Relaxed surfaces of TiO3Tl2 (Pnma)

Miller indices refer to the conventional cell with roughly a = 12.4 Å, b = 3.8 Å, c = 9.6 Å. A slab's termination, or an adsorbate's site, needn't be the most stable one. Unless it was free, the lattice is the bulk crystal's, which may come from another functional.

A (001) slab (24 O, 8 Ti and 16 Tl atoms), relaxed in r2SCAN:
48
Lattice="3.7942 0 0 0 12.5593 0 0 0 36.3402" pbc="T T F"
Tl 0.949 3.441 8.637
Tl 2.846 9.779 8.698
O 2.846 2.097 9.245
O 0.949 9.751 10.181
Ti 2.846 1.128 10.751
O 0.949 0.664 10.878
O 2.846 11.65 10.853
Ti 0.949 11.236 11.203
O 2.846 2.257 12.149
Tl 2.846 4.714 12.097
Tl 0.949 8.185 12.854
O 0.949 10.697 12.906
Tl 0.949 1.845 13.748
O 0.949 4.325 13.663
Tl 2.846 11.138 14.516
O 2.846 8.671 14.575
Ti 0.949 5.063 15.321
O 2.846 5.572 15.31
Ti 2.846 7.499 15.914
O 0.949 6.976 15.981
O 0.949 3.799 16.584
Tl 0.949 1.271 17.327
O 2.846 8.322 17.542
Tl 2.846 10.681 18.143
Tl 2.846 4.401 18.197
O 2.846 2.043 18.799
Tl 0.949 7.55 19.013
O 0.949 10.079 19.756
O 0.949 0.697 20.359
Ti 2.846 1.22 20.427
Ti 0.949 11.342 21.019
O 2.846 11.852 21.03
O 2.846 2.391 21.765
Tl 2.846 4.858 21.824
Tl 0.949 8.125 22.592
O 0.949 10.604 22.677
O 0.949 4.418 23.435
Tl 0.949 1.906 23.486
O 2.846 8.537 24.191
Tl 2.846 10.994 24.243
Ti 0.949 4.956 25.137
O 2.846 5.371 25.487
O 0.949 6.944 25.463
Ti 2.846 7.408 25.59
O 0.949 3.471 26.159
O 2.846 8.377 27.095
Tl 2.846 3.5 27.642
Tl 0.949 9.72 27.704

A (102) slab (36 O, 12 Ti and 24 Tl atoms), relaxed in r2SCAN with the first 48 atoms held:
72
Lattice="3.7942 0 0 0 26.9421 0 0 0 32.8801" pbc="T T F"
Tl 0.949 6.971 11.892
O 0.949 23.83 12.192
Tl 0.949 21.484 12.778
O 2.846 8.138 13.054
Ti 2.846 0.683 13.242
O 2.846 25.598 13.264
O 0.949 0.205 13.454
Ti 0.949 25.12 13.476
O 0.949 17.665 13.664
Tl 2.846 4.319 13.94
O 2.846 1.973 14.526
Tl 0.949 15.538 14.814
Tl 2.846 18.832 14.826
Ti 2.846 8.05 14.872
O 0.949 7.555 15.038
Tl 2.846 12.199 15.089
O 0.949 24.403 15.105
O 2.846 9.678 15.591
O 0.949 4.415 15.669
Tl 0.949 1.895 16.171
O 2.846 6.539 16.223
O 2.846 16.633 16.156
Ti 0.949 6.043 16.388
Tl 0.949 22.203 16.434
Tl 2.846 25.498 16.446
O 0.949 12.12 16.734
Tl 0.949 9.774 17.32
O 2.846 23.371 17.596
O 2.846 13.888 17.806
Ti 2.846 15.915 17.784
Ti 0.949 13.411 18.018
O 0.949 15.438 17.996
O 0.949 5.956 18.206
Tl 2.846 19.552 18.482
O 2.846 17.206 19.068
Tl 0.949 3.828 19.355
Tl 2.846 7.123 19.368
Ti 2.846 23.283 19.414
Tl 2.846 0.489 19.631
O 0.949 12.693 19.646
O 0.949 22.788 19.579
O 2.846 24.911 20.133
O 0.949 19.648 20.211
O 2.846 4.923 20.697
Tl 0.949 17.128 20.713
O 2.846 21.771 20.764
Ti 0.949 21.276 20.93
Tl 2.846 13.789 20.988
Tl 0.949 18.712 7.599
O 2.846 19.787 8.582
Tl 0.949 0.874 10.217
Ti 2.846 19.795 10.368
O 0.949 19.305 10.543
Tl 2.846 23.847 10.53
O 2.846 21.44 11.091
O 0.949 16.095 11.224
Tl 2.846 14.602 11.324
O 2.846 1.399 11.611
O 2.846 18.25 11.698
Ti 0.949 17.768 11.849
O 0.949 0.43 21.269
Tl 0.949 25.026 21.904
Ti 2.846 4.165 22.311
O 0.949 3.673 22.374
Ti 0.949 1.669 22.594
O 2.846 2.142 22.569
O 0.949 21.236 22.722
O 2.846 5.409 23.612
Tl 2.846 22.123 23.877
Tl 0.949 6.816 23.974
O 0.949 0.871 24.19
Tl 2.846 1.551 25.509

A (201) slab (24 O, 8 Ti and 16 Tl atoms), relaxed in r2SCAN with the first 24 atoms held:
48
Lattice="3.7942 0 0 0 23.1829 0 0 0 28.6087" pbc="T T F"
Tl 2.846 13.425 12.142
Ti 2.846 18.016 12.138
O 2.846 19.815 12.418
Tl 0.949 7.316 12.628
O 0.949 17.754 12.59
O 2.846 8.943 12.882
O 0.949 2.017 13.055
Tl 2.846 3.644 13.309
O 2.846 16.389 13.347
O 0.949 14.328 13.519
Ti 0.949 16.127 13.799
Tl 0.949 20.718 13.795
O 2.846 11.681 14.029
Ti 2.846 9.941 14.405
O 0.949 9.638 14.83
Tl 0.949 0.971 15.235
Tl 0.949 12.775 15.372
O 0.949 16.504 15.539
O 2.846 2.646 15.677
Tl 2.846 6.375 15.843
Tl 2.846 18.179 15.98
O 2.846 9.512 16.386
Ti 0.949 9.209 16.811
O 0.949 7.469 17.186
Tl 0.949 0.024 7.215
O 2.846 1.387 7.755
Ti 2.846 2.08 9.403
O 2.846 3.874 9.447
Tl 0.949 5.334 9.373
Tl 0.949 16.379 9.588
O 0.949 1.695 9.748
O 2.846 17.639 10.4
Tl 2.846 21.343 10.528
O 2.846 1.115 11.175
Ti 0.949 0.946 11.597
O 0.949 22.362 11.96
Ti 2.846 3.107 17.416
O 2.846 4.897 17.713
O 0.949 2.815 17.774
Tl 2.846 21.868 17.943
O 0.949 10.213 18.29
Tl 2.846 11.628 18.68
O 2.846 1.689 18.819
O 0.949 22.841 19.006
Tl 0.949 5.911 19.078
Ti 0.949 1.44 19.241
O 0.949 1.991 20.945
Tl 2.846 2.929 22.058
